Relaxed crystal structures

CdZnTe2 (I-42d), relaxed in r2SCAN+rVV10:
{"group": "I-42d", "cell": {"a": 6.322, "c": 12.473}, "sites": [["Cd", "4a", 0, 0, 0], ["Zn", "4b", 0, 0, 0.5], ["Te", "8d", 0.2745, 0.25, 0.125]]}

TeI2 (I41/amd), relaxed in r2SCAN+rVV10:
{"group": "I4_1/amd", "origin": 2, "cell": {"a": 11.683, "c": 3.887}, "sites": [["Te", "4a", 0, 0.75, 0.125], ["I", "8c", 0, 0, 0]]}

Hg2TeI2 (I-42d), relaxed in r2SCAN+rVV10:
{"group": "I-42d", "cell": {"a": 9.193, "c": 9.238}, "sites": [["Te", "4a", 0, 0, 0], ["Hg", "8d", 0.1191, 0.25, 0.125], ["I", "8d", 0.6153, 0.25, 0.125]]}

MgHgTe2 (I-42d), relaxed in r2SCAN+rVV10:
{"group": "I-42d", "cell": {"a": 6.464, "c": 13.029}, "sites": [["Hg", "4a", 0, 0, 0], ["Mg", "4b", 0, 0, 0.5], ["Te", "8d", 0.2569, 0.25, 0.125]]}

K2HgTe2 (I-42d), relaxed in r2SCAN+rVV10:
{"group": "I-42d", "cell": {"a": 7.262, "c": 13.759}, "sites": [["Hg", "4a", 0, 0, 0], ["Te", "8d", 0.2002, 0.25, 0.125], ["K", "8d", 0.6765, 0.25, 0.125]]}

Na2HgTe2 (I-42d), relaxed in r2SCAN+rVV10:
{"group": "I-42d", "cell": {"a": 6.931, "c": 12.623}, "sites": [["Hg", "4a", 0, 0, 0], ["Te", "8d", 0.2346, 0.25, 0.125], ["Na", "8d", 0.6793, 0.25, 0.125]]}

Li2HgTe2 (I-42d), relaxed in r2SCAN+rVV10:
{"group": "I-42d", "cell": {"a": 6.63, "c": 12.93}, "sites": [["Hg", "4a", 0, 0, 0], ["Te", "8d", 0.2519, 0.25, 0.125], ["Li", "8c", 0, 0, 0.2475]]}

Li2HgTe2 (I-42d), relaxed in r2SCAN+rVV10:
{"group": "I-42d", "cell": {"a": 7.041, "c": 10.855}, "sites": [["Hg", "4a", 0, 0, 0], ["Te", "8d", 0.2518, 0.25, 0.125], ["Li", "8d", 0.6456, 0.25, 0.125]]}

TeI2 (I41/amd), relaxed in r2SCAN+rVV10:
{"group": "I4_1/amd", "origin": 2, "cell": {"a": 8.453, "c": 16.073}, "sites": [["Te", "8c", 0, 0, 0], ["I", "16g", 0.2586, 0.5086, 0.875]]}

Cs2Te (I-42d), relaxed in r2SCAN+rVV10:
{"group": "I-42d", "cell": {"a": 11.217, "c": 11.58}, "sites": [["Te", "8d", 0.6519, 0.25, 0.125], ["Cs", "16e", 0.085, 0.8419, 0.322]]}

HgBeTe2 (Pna21), relaxed in r2SCAN+rVV10:
{"group": "Pna2_1", "cell": {"a": 7.325, "b": 8.578, "c": 7.052}, "sites": [["Be", "4a", 0.0736, 0.1259, 0], ["Hg", "4a", 0.086, 0.6246, 1.0056], ["Te", "4a", 0.06, 0.1011, 0.3469], ["Te", "4a", 0.1066, 0.6481, 0.4022]]}

HgBeTe2 (P42/m), relaxed in r2SCAN+rVV10:
{"group": "P4_2/m", "cell": {"a": 6.675, "c": 5.79}, "sites": [["Be", "2e", 0, 0, 0.25], ["Hg", "2c", 0, 0.5, 0], ["Te", "4j", 0.2424, 0.1831, 0]]}
